Relaxed structures from a DFT study of C on Al's site in GaAlAs2 (P-4m2)

They can include metastable forms and reference structures, such as a clean host or a free molecule. Learned potentials proposed many of the starting structures, and made any amorphous part.

A periodic cell (Al11As24CGa12, charge +1), relaxed in r2SCAN:
48
Lattice="-4.0142 -8.0284 -5.6691 4.0142 -8.0284 5.6691 -8.0284 4.0142 5.6691" pbc="T T T"
Al -5.96 -5.996 -2.755
C -2.021 -6.019 -2.829
As -2.017 -7.754 -1.638
As -2.029 -4.293 -1.641
As -1.967 -12.007 -1.388
As -6.045 -8.045 -1.443
As -6.082 -3.969 -1.38
Ga -4.016 -7.954 -0.073
Ga -4.028 -4.087 -0.059
Ga -3.992 -12.029 0.002
Ga -11.972 -4.009 0.059
Ga -8.119 -3.991 0.065
As -3.971 -9.981 1.361
As -0.012 -9.98 1.401
As -8.033 -6.031 1.405
As -4.026 -6.026 1.428
As -4.062 -2.053 1.371
As -0.053 -2.072 1.372
As -0.01 -6.032 1.457
As 0.261 -14.039 1.63
As -8.323 -2.003 1.626
Al -5.988 -10.003 2.8
Al -2.009 -10.011 2.843
Al -10.052 -5.983 2.775
Al -6.038 -6.014 2.836
Al -6.092 -2.033 2.846
Al -2.054 -2.034 2.817
Al -2.036 -6.042 2.871
Al 2.027 -6.02 2.861
As -6.015 -12.018 4.216
As -6.017 -8.021 4.24
As -6.012 -4.018 4.249
As -6.008 -0.017 4.223
As 2.04 -8.055 4.29
As -2.041 -8.05 4.312
As -1.995 -4.02 4.252
Ga -8.036 -3.94 5.617
Ga -8.046 -0.097 5.6
Ga -7.956 -8.022 5.734
Ga -4.086 -8.033 5.739
Ga 0.007 -8.033 5.682
Ga -3.996 -4.008 5.672
Ga -4.022 -0.022 5.67
As -3.967 -6.007 7.098
As 0.09 -6.014 7.092
As -4.008 -2.012 7.097
Al -5.995 -6.055 8.457
Al -1.945 -6.021 8.505

A periodic cell (Al11As24CGa12, charge -1), relaxed in r2SCAN:
48
Lattice="-4.0142 -8.0284 -5.6691 4.0142 -8.0284 5.6691 -8.0284 4.0142 5.6691" pbc="T T T"
Al -6.01 -6.004 -2.916
As -1.863 -7.748 -1.552
As -2.038 -11.967 -1.476
As -6.02 -8.014 -1.47
As -1.869 -4.313 -1.55
As -6.087 -4.023 -1.405
Ga -3.955 -7.95 -0.111
Ga -3.978 -4.104 -0.102
Ga -0.088 -15.964 0.024
Ga -0.085 -12.112 0.028
Ga -7.994 -8.021 -0.002
Ga -8.112 -3.97 0.076
As -3.986 -9.99 1.349
As -0.025 -10.069 1.423
As -8.017 -6.019 1.423
As -4.024 -6.035 1.424
As -0.004 -6.037 1.435
As -4.004 -2.064 1.359
As -0.009 -1.979 1.392
As 0.08 -14.033 1.487
As -8.174 -2.01 1.698
Al -5.99 -10.003 2.817
Al -2.025 -10.046 2.847
Al 1.994 -6.022 2.838
Al -10.042 -5.894 2.79
Al -2.01 -2.011 2.808
Al -2.023 -6.054 2.856
Al -6.021 -6.019 2.857
Al -6.014 -2.02 2.86
C -9.087 -2.013 3.489
As -6.061 -12.007 4.249
As 1.962 -8.1 4.2
As -2.015 -4.019 4.229
As -5.981 0.01 4.248
As -2.091 -8.065 4.299
As -6.064 -8.024 4.265
As -6.004 -4.021 4.268
Ga -0.004 -4.009 5.644
Ga -0.029 -8.05 5.655
Ga -8.019 -4.024 5.679
Ga -4.001 -4.014 5.676
Ga -8.003 -0.015 5.665
Ga -4.119 -8.068 5.77
As -4.007 -6.012 7.106
As -0.026 -6.022 7.065
As -4.009 -2.002 7.096
Al -6.032 -6.152 8.47
Al -2.001 -6.002 8.526

A periodic cell (Al11As24CGa12, charge -3), relaxed in r2SCAN:
48
Lattice="-4.0142 -8.0284 -5.6691 4.0142 -8.0284 5.6691 -8.0284 4.0142 5.6691" pbc="T T T"
Ga -4.075 -7.953 -5.565
Al -5.99 -6.073 -2.861
Al -2.124 -9.748 -2.548
As -1.813 -7.416 -1.733
As -1.692 -4.181 -1.597
As -2.03 -12.004 -1.431
As -6.029 -8.066 -1.405
As -6.05 -4.084 -1.377
Ga -3.755 -8.387 -0.333
Ga -0.092 -8.031 -0.062
Ga -3.893 -4.21 -0.072
Ga -8.13 -4.043 0.047
Ga -0.061 -12.123 0.067
Ga -7.973 -7.949 0.068
As -3.998 -6.254 1.314
As -8.193 -1.899 1.334
As -0.037 -10.042 1.425
As 0.024 -6.007 1.413
As -4.148 -2.174 1.431
As -4.053 -10.152 1.464
As -8.129 -5.981 1.548
As -0.018 -1.929 1.533
As 0.141 -14.036 1.568
Al -2.034 -6.056 2.773
Al -5.993 -5.999 2.757
Al -2.12 -2.014 2.807
Al -2.044 -10.125 2.857
Al -6.033 -10.046 2.865
Al 1.984 -6.022 2.87
Al -6.586 -1.916 3.126
C -8.649 -1.698 3.287
As -2.016 -8.066 4.206
As -6.092 -7.988 4.21
As -6.045 -4.027 4.25
As -2.015 -4.049 4.216
As -6.115 -12.055 4.255
As 1.987 -8.088 4.254
As -5.954 0.093 4.317
Ga -4.054 -7.96 5.577
Ga -4.019 -3.964 5.63
Ga -0.033 -8.193 5.699
Ga -0.006 -4.106 5.683
Ga -7.95 0.115 5.751
As -3.996 -5.984 7.033
As -0.011 -6.13 7.084
As -4.025 -1.989 7.107
Al -5.989 -6.078 8.456
Al -2.013 -6.012 8.497

A periodic cell (Al11As24CGa12, charge -2, atomic moments summing to 0.5 μB), relaxed in r2SCAN:
48
Lattice="-4.0142 -8.0284 -5.6691 4.0142 -8.0284 5.6691 -8.0284 4.0142 5.6691" pbc="T T T"
Al -5.98 -6.035 -2.895
Al -2.014 -9.871 -2.742
As -1.857 -7.647 -1.624
As -1.735 -4.244 -1.57
As -2.016 -12.008 -1.445
As -6.018 -8.037 -1.444
As -6.042 -4.054 -1.398
Ga -3.884 -8.086 -0.151
Ga -3.914 -4.111 -0.064
Ga -0.056 -8.084 -0.001
Ga -7.982 -8.002 0.01
Ga -8.11 -4.031 0.012
Ga -0.053 -15.977 0.071
Ga -0.051 -12.13 0.06
As -4.009 -10.065 1.402
As -4.007 -6.108 1.385
As -8.059 -6.007 1.447
As 0.022 -6.035 1.419
As -8.282 -1.942 1.376
As 0.153 -14.045 1.546
As -0.016 -10.081 1.453
As -4.149 -2.115 1.45
As -0.009 -1.944 1.49
Al -6.004 -10.024 2.827
Al -2.008 -6.051 2.814
Al -6.018 -6 2.797
Al -2.093 -2.008 2.793
Al -2.029 -10.086 2.856
Al 1.995 -6.041 2.86
Al -6.638 -1.96 3.141
C -8.756 -1.85 3.349
As -6.088 -12.036 4.228
As -2.024 -8.058 4.244
As 1.991 -8.108 4.243
As -6.078 -7.999 4.215
As -2.012 -4.026 4.214
As -6.052 -4.041 4.272
As -5.984 0.074 4.29
Ga -4.069 -7.978 5.621
Ga -4.013 -3.976 5.636
Ga -0.014 -8.144 5.708
Ga -0.003 -4.051 5.653
Ga -7.965 0.079 5.745
As -3.997 -5.99 7.047
As -0.003 -6.068 7.07
As -4.015 -1.998 7.095
Al -5.979 -6.125 8.475
Al -2.004 -6.007 8.488

A periodic cell (Al11As24CGa12, atomic moments summing to 0.5 μB), relaxed in r2SCAN:
48
Lattice="-4.0142 -8.0284 -5.6691 4.0142 -8.0284 5.6691 -8.0284 4.0142 5.6691" pbc="T T T"
Al -2.023 -9.994 -2.849
Al -5.947 -5.997 -2.786
C -2.015 -6.019 -2.832
As -2.014 -7.806 -1.626
As -2.026 -4.232 -1.621
As -1.972 -12.03 -1.395
As -6.032 -8.033 -1.434
As -6.057 -3.981 -1.387
Ga -3.982 -7.983 -0.075
Ga -3.988 -4.053 -0.063
Ga -3.994 -12.035 0.003
Ga -11.988 -3.991 0.068
Ga -8.092 -3.982 0.064
As -3.986 -9.996 1.381
As -0.011 -9.999 1.41
As -8.041 -6.029 1.417
As -4.018 -6.024 1.41
As -0.009 -6.028 1.424
As -4.054 -2.039 1.393
As -0.033 -2.047 1.396
As 0.242 -14.041 1.607
As -8.286 -2.014 1.598
Al -5.999 -10.014 2.817
Al -2.008 -10.02 2.844
Al -6.028 -6.018 2.826
Al -2.024 -6.037 2.848
Al -6.098 -2.023 2.832
Al -2.041 -2.018 2.825
Al 2.013 -6.025 2.854
As -6.02 -12.026 4.234
As -6.019 -8.021 4.243
As -6.02 -4.018 4.24
As -1.998 -4.021 4.248
As -6.019 -0.011 4.23
As -2.036 -8.037 4.293
As 2.038 -8.043 4.282
Ga -8.065 -3.972 5.602
Ga -8.074 -0.05 5.598
Ga -4.071 -8.058 5.737
Ga -7.972 -8.043 5.739
Ga 0.008 -8.032 5.68
Ga -4.006 -4.014 5.669
Ga -4.021 -0.011 5.667
As -3.988 -6.016 7.096
As 0.066 -6.016 7.1
As -4.012 -2.011 7.095
Al -6.009 -6.06 8.493
Al -1.968 -6.019 8.507

A periodic cell (Al11As24CGa12, charge -1), relaxed in r2SCAN:
48
Lattice="-4.0142 -8.0284 -5.6691 4.0142 -8.0284 5.6691 -8.0284 4.0142 5.6691" pbc="T T T"
Al -1.999 -9.963 -2.816
Al -5.912 -5.976 -2.822
As -1.998 -7.821 -1.604
As -2.007 -4.153 -1.582
As -1.961 -12.019 -1.404
As -6.003 -7.996 -1.431
As -6.018 -3.973 -1.4
Ga -3.943 -7.973 -0.065
Ga -3.948 -3.99 -0.061
Ga -0.054 -3.997 -0.053
Ga -3.981 -12.022 0.005
Ga -8.012 -8.005 -0.002
Ga 0.054 -12.06 0.078
Ga -11.994 -3.948 0.063
Ga -8.036 -3.947 0.063
As -3.977 -9.988 1.396
As 0.009 -9.994 1.417
As -8.018 -6.002 1.428
As -3.995 -5.988 1.404
As 0.012 -6 1.404
As -4.033 -1.994 1.413
As 0.005 -1.99 1.422
As 0.244 -14.028 1.583
As -8.224 -1.997 1.57
Al -5.984 -10.002 2.832
Al -1.987 -10.006 2.844
Al -6 -6.005 2.829
Al -1.994 -6.006 2.831
Al -6.082 -1.988 2.822
Al -2.012 -1.977 2.828
Al 2.019 -10.053 2.857
C -10.016 -1.986 2.852
As -6.009 -3.994 4.235
As -1.984 -3.992 4.242
As -6.016 0.017 4.248
As -6 -12.008 4.251
As -6 -8.005 4.255
As -2.009 -8.005 4.272
As 2.048 -8.003 4.265
Ga -8.069 -3.972 5.598
Ga -4.026 -8.054 5.735
Ga 0.027 -8.004 5.677
Ga -3.998 -4.003 5.668
As -3.989 -6.003 7.102
As 0.063 -5.996 7.11
As -3.99 -1.99 7.092
Al -1.968 -5.995 8.516
Al -6.004 -1.983 8.513

A periodic cell (Al11As24CGa12, charge -2, atomic moments summing to 0.4 μB), relaxed in r2SCAN:
48
Lattice="-4.0142 -8.0284 -5.6691 4.0142 -8.0284 5.6691 -8.0284 4.0142 5.6691" pbc="T T T"
Al -6.026 -5.989 -2.907
Al -2.067 -9.839 -2.763
As -1.949 -7.599 -1.669
As -1.837 -4.18 -1.608
As -2.061 -11.969 -1.468
As -6.059 -7.994 -1.46
As -6.112 -4.001 -1.406
Ga -3.929 -8.07 -0.17
Ga -0.104 -7.979 -0.092
Ga -3.965 -4.119 -0.145
Ga -0.111 -15.944 0.043
Ga -0.099 -12.084 0.039
Ga -8.032 -7.954 -0.004
Ga -8.151 -3.932 0.077
As -4.03 -2.068 1.339
As -4.055 -10.024 1.402
As -0.063 -9.999 1.382
As -4.046 -6.076 1.359
As -0.03 -5.989 1.383
As -0.021 -1.933 1.426
As 0.082 -14.012 1.51
As -8.086 -5.973 1.451
As -8.146 -1.885 1.585
Al -6.048 -9.995 2.832
Al -2.053 -10.036 2.828
Al -6.037 -5.985 2.804
Al -2.05 -6.008 2.794
Al 1.949 -5.985 2.824
Al -6.069 -1.969 2.838
Al -2.046 -1.972 2.797
C -8.953 -1.811 3.41
As -6.112 -11.996 4.249
As -6.098 -7.98 4.236
As -2.086 -8.016 4.234
As 1.941 -8.047 4.199
As -6.05 -3.984 4.229
As -2.046 -3.991 4.208
As -6.009 0.052 4.232
Ga -0.058 -8.047 5.645
Ga -4.043 -3.955 5.643
Ga -0.036 -4.004 5.646
Ga -4.106 -7.99 5.679
Ga -8.019 0.068 5.656
As -4.032 -5.958 7.061
As -0.048 -6.021 7.062
As -4.051 -1.954 7.081
Al -6.058 -6.062 8.437
Al -2.036 -5.971 8.504

A periodic cell (Al23As48CGa24, charge +1), relaxed in r2SCAN:
96
Lattice="8.0284 0 -11.3381 4.0142 12.0426 -5.6691 8.0284 4.0142 11.3381" pbc="T T T"
As 14.05 12.326 -12.955
As 10.029 8.036 -12.771
As 10.02 12.037 -12.759
Ga 12.045 8.053 -11.368
Ga 12.047 12.122 -11.394
Ga 8.099 3.998 -11.291
As 12.056 10.083 -9.966
As 8.013 6.029 -9.929
As 12.063 6.048 -9.93
As 8.026 10.033 -9.918
As 16.072 14.059 -9.888
As 8.307 2.008 -9.725
Al 10.039 5.939 -8.569
Al 6.107 2.007 -8.46
C 10.035 2.009 -8.506
Al 10.034 10.033 -8.512
Al 14.043 10.053 -8.527
As 10.035 3.737 -7.29
As 6.002 4.021 -7.094
As 6.012 8.025 -7.099
As 10.044 7.959 -7.126
As 14.047 8.038 -7.116
As 6.016 12.043 -7.107
As 14.03 12.045 -7.09
As 9.992 12.048 -7.046
Ga 8.029 3.942 -5.73
Ga 12.037 3.935 -5.733
Ga 8.031 7.998 -5.701
Ga 12.041 8.013 -5.687
Ga 12.027 12.029 -5.655
Ga 16.039 12.039 -5.672
Ga 7.954 12.042 -5.617
Ga 4.086 12.052 -5.609
As 4.004 2.009 -4.26
As 8.044 5.973 -4.293
As 12.017 5.974 -4.306
As 3.995 10.021 -4.252
As 8.038 10.004 -4.262
As 16.052 10.032 -4.253
As 8.02 2.013 -4.226
As 4.011 6.021 -4.247
As 12.055 10.007 -4.239
As 11.954 14.047 -4.249
As 16.015 14.043 -4.247
Al 10.035 6.003 -2.856
Al 14.037 5.995 -2.859
Al 6.02 10.116 -2.892
Al 5.994 2.004 -2.82
Al 10.036 2.014 -2.822
Al 6.019 6.021 -2.841
Al 10.043 10.017 -2.839
Al 14.067 9.998 -2.812
Al 18.056 10.046 -2.845
Al 13.993 14.047 -2.84
Al 18.035 14.051 -2.845
As 6.03 8.093 -1.455
As 2.008 4.016 -1.44
As 5.979 4.001 -1.381
As 10.036 4.018 -1.411
As 14.089 4.047 -1.367
As 10.051 8.009 -1.434
As 14.086 7.973 -1.389
As 10.044 12.033 -1.432
As 14.042 12.034 -1.436
Ga 8.026 12.124 -0.056
Ga 8.015 4.016 0.001
Ga 12.05 4.014 0.013
Ga 8.033 8.038 -0.026
Ga 12.058 8.016 -0.003
Ga 12.048 12.037 -0.001
Ga 16.049 12.053 -0.017
Ga 3.943 4.012 0.055
As 8.061 6.035 1.41
As 12.127 6.021 1.429
As 12.034 10.031 1.411
As 7.992 10.078 1.354
As 12.039 14.048 1.416
As 3.735 2.006 1.61
Al 6.047 6.031 2.819
Al 10.081 6.03 2.824
Al 14.037 10.036 2.826
Al 10.008 10.06 2.795
Al 14.044 14.041 2.825
Al 5.935 2.007 2.873
Al 10.065 14.074 2.869
As 6.032 4.024 4.236
As 10.03 4.019 4.233
As 10.019 8.047 4.218
As 10.02 12.044 4.241
Ga 8.035 4.013 5.665
Ga 12.023 4.01 5.669
Ga 8.02 8.033 5.653
Ga 12.016 8.037 5.661
Ga 12.03 12.028 5.655
As 8.02 6.022 7.075
Al 10.026 6.022 8.487

A periodic cell (Al23As48CGa24, charge -1), relaxed in r2SCAN:
96
Lattice="8.0284 0 -11.3381 4.0142 12.0426 -5.6691 8.0284 4.0142 11.3381" pbc="T T T"
As 14.183 12.334 -12.888
As 10.025 8.039 -12.773
As 10.032 12.087 -12.81
Ga 12.089 12.135 -11.452
Ga 12.04 8.055 -11.364
Ga 8.03 8.012 -11.331
As 12.057 10.1 -9.978
As 8.014 5.979 -9.943
As 12.043 6.044 -9.936
As 8.023 10.04 -9.924
As 16.069 14.042 -9.907
As 8.163 2.015 -9.823
Al 10.033 5.885 -8.552
Al 6.025 6.012 -8.51
Al 10.036 10.036 -8.518
Al 14.036 10.05 -8.521
Al 6.016 10.057 -8.496
As 10.165 3.723 -7.215
As 6.008 3.981 -7.138
As 6.008 8.032 -7.105
As 10.033 7.952 -7.14
As 14.032 8.038 -7.109
As 14.024 12.05 -7.092
As 5.961 12.057 -7.076
As 9.968 12.054 -7.055
Ga 8.064 3.922 -5.781
Ga 4.036 0.01 -5.684
Ga 4.023 4.015 -5.681
Ga 12.047 3.993 -5.675
Ga 4.011 8.049 -5.658
Ga 8.026 8.005 -5.699
Ga 12.022 8.02 -5.687
Ga 16.039 12.045 -5.673
Ga 12.007 12.058 -5.672
Ga 7.925 12.092 -5.598
As 8.037 5.961 -4.311
As 12.018 6.021 -4.263
As 8.029 10.022 -4.275
As 12.017 10.037 -4.27
As 16.048 10.038 -4.251
As 3.999 10.082 -4.27
As 16.044 14.059 -4.258
As 3.999 2.012 -4.249
As 8.014 2.008 -4.244
As 4.002 6.025 -4.247
As 12.011 14.051 -4.229
Al 10.013 6.016 -2.854
Al 14.027 10.041 -2.855
Al 6.021 10.175 -2.885
Al 5.997 2.01 -2.826
Al 10.034 2.007 -2.848
Al 6.018 6.025 -2.845
Al 14.013 6.028 -2.844
Al 10.022 10.048 -2.84
Al 18.052 10.027 -2.825
Al 14.038 14.052 -2.84
Al 18.061 14.068 -2.845
As 14.009 8.043 -1.45
As 6.013 8.112 -1.473
As 1.941 4.013 -1.406
As 5.951 4.007 -1.38
As 9.995 4.011 -1.432
As 14.019 4.02 -1.44
As 10.002 8.031 -1.444
As 10.054 12.035 -1.404
As 14.053 12.042 -1.426
Ga 7.991 4.004 0.002
Ga 12.013 4.025 -0.021
Ga 15.984 4.13 0.039
Ga 15.972 7.92 0.029
Ga 7.999 8.042 -0.018
Ga 12.012 8.022 -0.025
Ga 12.055 12.037 0.008
Ga 8.035 12.054 -0.007
Ga 3.903 3.976 0.073
As 8.004 6.029 1.404
As 12 6.025 1.403
As 8.021 10.036 1.421
As 12.039 10.024 1.419
As 12.04 14.054 1.422
As 3.855 2.01 1.677
Al 14.085 6.029 2.701
Al 6.012 6.017 2.833
Al 10.011 6.029 2.824
Al 10.03 10.038 2.83
Al 10.033 14.051 2.843
Al 5.981 2.011 2.887
C 2.962 2.006 3.483
As 10.043 4.021 4.242
As 10.028 8.034 4.246
As 6.04 4.028 4.268
As 10.03 12.041 4.253
Ga 8.044 4.027 5.675
Ga 8.012 8.033 5.66
As 8.01 6.031 7.094
Al 10.019 6.029 8.512

A periodic cell (Al23As48CGa24, atomic moments summing to 0.5 μB), relaxed in r2SCAN:
96
Lattice="8.0284 0 -11.3381 4.0142 12.0426 -5.6691 8.0284 4.0142 11.3381" pbc="T T T"
As 14.044 12.278 -12.923
As 10.032 8.037 -12.766
As 10.028 12.045 -12.758
Ga 12.069 12.093 -11.393
Ga 8.077 3.981 -11.28
Ga 12.044 8.041 -11.348
As 8.018 6.026 -9.921
As 12.048 6.032 -9.918
As 8.027 10.035 -9.912
As 12.051 10.07 -9.946
As 16.066 14.058 -9.905
As 8.273 2.011 -9.746
Al 6.11 2.009 -8.486
C 10.033 2.012 -8.508
Al 10.032 5.944 -8.526
Al 10.038 10.037 -8.502
Al 14.044 10.047 -8.516
As 10.029 3.785 -7.26
As 6.013 4.018 -7.095
As 6.015 8.034 -7.094
As 10.039 7.984 -7.112
As 14.045 8.035 -7.104
As 6.017 12.049 -7.09
As 14.036 12.049 -7.09
As 10.002 12.053 -7.057
Ga 8.053 3.97 -5.729
Ga 12.009 3.96 -5.736
Ga 8.031 8.016 -5.681
Ga 12.037 8.015 -5.676
Ga 12.028 12.039 -5.66
Ga 16.044 12.043 -5.669
Ga 7.976 12.069 -5.613
As 4.007 2.011 -4.253
As 8.038 5.991 -4.275
As 12.025 5.983 -4.288
As 8.025 2.014 -4.244
As 4.011 6.027 -4.244
As 4.006 10.037 -4.242
As 8.031 10.025 -4.25
As 12.049 10.019 -4.241
As 16.052 10.037 -4.244
As 16.026 14.049 -4.244
As 11.974 14.05 -4.243
Al 6.021 10.116 -2.85
Al 6.011 2.008 -2.828
Al 10.036 2.016 -2.832
Al 6.022 6.023 -2.834
Al 10.035 6.014 -2.85
Al 14.036 6.005 -2.848
Al 10.038 10.03 -2.835
Al 14.057 10.009 -2.813
Al 18.06 10.041 -2.834
Al 14.006 14.05 -2.839
Al 18.045 14.057 -2.84
As 2.003 4.015 -1.425
As 5.988 4.005 -1.392
As 10.034 4.02 -1.414
As 14.082 4.041 -1.378
As 10.045 8.02 -1.428
As 14.077 7.99 -1.393
As 6.024 8.078 -1.441
As 10.025 12.044 -1.429
As 14.037 12.04 -1.428
Ga 7.99 12.098 -0.056
Ga 8.017 4.016 0.001
Ga 12.049 4.019 0.006
Ga 8.029 8.037 -0.015
Ga 12.053 8.02 0.001
Ga 12.031 12.043 -0.002
Ga 16.049 12.049 -0.008
Ga 0.053 0.035 0.067
Ga 3.962 3.99 0.055
As 8.053 6.031 1.418
As 12.109 6.022 1.431
As 12.036 10.037 1.418
As 8.001 10.068 1.378
As 12.037 14.053 1.42
As 3.773 2.008 1.577
Al 5.929 2.01 2.843
Al 6.036 6.027 2.824
Al 10.072 6.03 2.828
Al 14.042 10.04 2.833
Al 10.014 10.053 2.809
Al 14.043 14.055 2.834
Al 10.049 14.073 2.859
As 6.021 4.019 4.237
As 10.032 4.02 4.241
As 10.025 8.043 4.233
As 10.026 12.047 4.243
Ga 8.026 4.016 5.663
Ga 12.033 4.012 5.671
Ga 8.019 8.034 5.662
Ga 12.031 8.038 5.664
Ga 12.034 12.046 5.666
As 8.021 6.023 7.081
Al 10.027 6.024 8.498

A periodic cell (Al11As24CGa12, charge -1), relaxed in r2SCAN:
48
Lattice="-4.0142 -8.0284 -5.6691 4.0142 -8.0284 5.6691 -8.0284 4.0142 5.6691" pbc="T T T"
Ga -3.972 -7.996 -5.495
Al -2.089 -10.042 -2.688
Al -5.924 -5.991 -2.707
As -2.037 -4.16 -1.63
As -2.061 -7.967 -1.466
As -2.034 -12.092 -1.354
As -6.019 -8.049 -1.366
As -6.125 -3.987 -1.288
Ga -3.95 -8.119 0.012
Ga -0.15 -8.096 0.009
Ga -4.023 -4.118 -0.028
Ga -0.072 -4.117 -0.039
Ga -0.01 -12.018 0.074
Ga -8.043 -8.003 0.053
Ga -8.178 -3.959 0.173
As -4.048 -6.085 1.439
As -0.029 -6.074 1.444
As -4.115 -2.081 1.431
As -0.061 -2.08 1.441
As -4.049 -10.077 1.509
As -0.014 -10.032 1.506
As -8.118 -6.018 1.512
As 0.256 -13.912 1.6
As -8.354 -1.857 1.584
C -10.065 -1.04 2.238
Al -6.055 -10.018 2.906
Al -2.026 -10.047 2.908
Al 2.011 -10.046 2.881
Al 1.967 -6.052 2.898
Al -6.058 -6.002 2.856
Al -2.039 -6.025 2.863
Al -6.173 -2.017 2.889
Al -2.078 -2.015 2.855
As -6.071 -12.04 4.297
As -6.056 -7.982 4.281
As -2.024 -8.022 4.299
As -6.1 -4.019 4.306
As -2.033 -4.015 4.287
As -6.034 -0.003 4.278
As 2.028 -8.029 4.359
Ga -0.014 -8.056 5.73
Ga -4.056 -7.993 5.721
Ga -4.055 -3.982 5.698
Ga -0.02 -4.044 5.738
As -4.012 -5.978 7.125
As -4.046 -1.988 7.146
As 0.07 -6.05 7.17
Al -1.994 -6.016 8.542

A periodic cell (Al11As24CGa12, charge +1), relaxed in HSE06:
48
Lattice="-4.0142 -8.0284 -5.6691 4.0142 -8.0284 5.6691 -8.0284 4.0142 5.6691" pbc="T T T"
As -3.748 -6.011 -4.035
Al -5.955 -5.993 -2.755
C -2.015 -6.016 -2.832
As -2.023 -7.749 -1.645
As -2.024 -4.293 -1.643
As -1.954 -12.008 -1.386
As -6.035 -8.047 -1.446
As -6.09 -3.967 -1.373
Ga -4.009 -7.953 -0.07
Ga -4.024 -4.085 -0.064
Ga -3.99 -12.029 -0.006
Ga -11.971 -4.007 0.063
Ga -8.127 -3.999 0.071
As -3.966 -9.985 1.361
As -0.016 -9.964 1.389
As -8.044 -6.038 1.417
As -4.022 -6.021 1.429
As -4.073 -2.058 1.373
As -0.051 -2.078 1.359
As -0.012 -6.035 1.465
As -8.321 -2.005 1.623
Al -5.986 -10.009 2.798
Al -2.006 -10.014 2.843
Al -10.065 -5.981 2.783
Al -6.037 -6.016 2.834
Al -2.053 -2.03 2.805
Al -2.036 -6.049 2.88
Al 2.024 -6.024 2.87
Al -6.098 -2.029 2.853
As -6.018 -12.024 4.215
As -6.023 -8.025 4.236
As -6.006 -4.021 4.249
As -1.997 -4.015 4.244
As -6.005 -0.008 4.223
As -2.045 -8.06 4.322
As 2.044 -8.063 4.293
Ga -8.042 -3.927 5.604
Ga -8.044 -0.106 5.596
Ga -7.952 -8.019 5.743
Ga -4.095 -8.032 5.742
Ga 0.009 -8.035 5.686
Ga -3.994 -4.003 5.675
Ga -4.015 -0.018 5.668
As -3.974 -6.004 7.101
As 0.099 -6.009 7.088
As -4.012 -2.006 7.103
Al -6.006 -6.059 8.455
Al -1.941 -6.019 8.495

A periodic cell (Al11As24CGa12, net moment 1 μB), relaxed in HSE06:
48
Lattice="-4.0142 -8.0284 -5.6691 4.0142 -8.0284 5.6691 -8.0284 4.0142 5.6691" pbc="T T T"
Al -2.027 -9.994 -2.845
Al -5.938 -5.994 -2.782
C -2.015 -6.019 -2.836
As -2.019 -7.806 -1.631
As -2.023 -4.236 -1.619
As -1.963 -12.029 -1.389
As -6.027 -8.036 -1.438
As -6.069 -3.978 -1.382
Ga -3.979 -7.978 -0.073
Ga -3.992 -4.05 -0.07
Ga -3.994 -12.038 -0.001
Ga -11.987 -3.988 0.065
Ga -8.097 -3.985 0.071
As -3.981 -9.998 1.378
As -0.009 -9.987 1.4
As -8.042 -6.033 1.426
As -4.011 -6.016 1.409
As -0.011 -6.031 1.433
As -4.066 -2.042 1.39
As -0.028 -2.047 1.387
As 0.244 -14.044 1.606
As -8.289 -2.01 1.595
Al -5.997 -10.018 2.812
Al -2.003 -10.024 2.841
Al -6.022 -6.019 2.827
Al -6.105 -2.021 2.833
Al -2.041 -2.015 2.811
Al -2.024 -6.042 2.858
Al 2.012 -6.022 2.858
As -6.018 -12.031 4.23
As -6.021 -8.026 4.242
As -6.019 -4.018 4.242
As -2.001 -4.013 4.241
As -6.022 -0.007 4.231
As -2.039 -8.05 4.297
As 2.04 -8.042 4.282
Ga -8.073 -3.962 5.596
Ga -8.075 -0.059 5.601
Ga -4.073 -8.053 5.74
Ga -7.969 -8.043 5.745
Ga 0.009 -8.033 5.679
Ga -4.006 -4.016 5.671
Ga -4.018 -0.007 5.666
As -3.998 -6.015 7.107
As 0.081 -6.016 7.099
As -4.014 -2.009 7.095
Al -6.021 -6.063 8.501
Al -1.961 -6.021 8.498

A periodic cell (Al11As24CGa12, charge -1), relaxed in HSE06:
48
Lattice="-4.0142 -8.0284 -5.6691 4.0142 -8.0284 5.6691 -8.0284 4.0142 5.6691" pbc="T T T"
Al -5.998 -5.998 -2.93
As -1.863 -7.744 -1.56
As -1.869 -4.316 -1.559
As -2.035 -11.965 -1.479
As -6.018 -8.005 -1.478
As -6.09 -4.027 -1.401
Ga -3.953 -7.942 -0.119
Ga -3.972 -4.103 -0.11
Ga -0.09 -15.94 0.03
Ga -0.095 -12.135 0.04
Ga -7.994 -8.022 -0.005
Ga 0.005 -8.038 0.008
Ga -8.114 -3.974 0.085
As -3.98 -9.981 1.346
As -0.024 -10.078 1.413
As -8.013 -6.025 1.432
As -4.02 -6.03 1.421
As -0.008 -6.036 1.435
As -4.005 -2.069 1.357
As -0.007 -1.964 1.381
As 0.113 -14.035 1.519
As -8.181 -2.01 1.697
Al -2.019 -10.053 2.845
Al -5.984 -10.004 2.819
Al 1.993 -6.022 2.837
Al -10.046 -5.89 2.788
Al -2.007 -2.006 2.801
Al -2.023 -6.058 2.862
Al -6.015 -6.023 2.864
Al -6.021 -2.021 2.856
C -9.093 -2.013 3.482
As 1.966 -8.102 4.197
As -2.018 -4.015 4.226
As -6.064 -12.005 4.256
As -2.092 -8.074 4.303
As -6.08 -8.03 4.273
As -6.002 -4.019 4.27
As -5.988 0.006 4.251
Ga -0.004 -4.002 5.642
Ga -0.025 -8.05 5.654
Ga -4.001 -4.015 5.682
Ga -8.015 -0.011 5.665
Ga -4.126 -8.074 5.771
As -4.009 -6.019 7.11
As -0.027 -6.019 7.063
As -4.004 -2 7.099
Al -6.039 -6.157 8.469
Al -2 -6.003 8.529
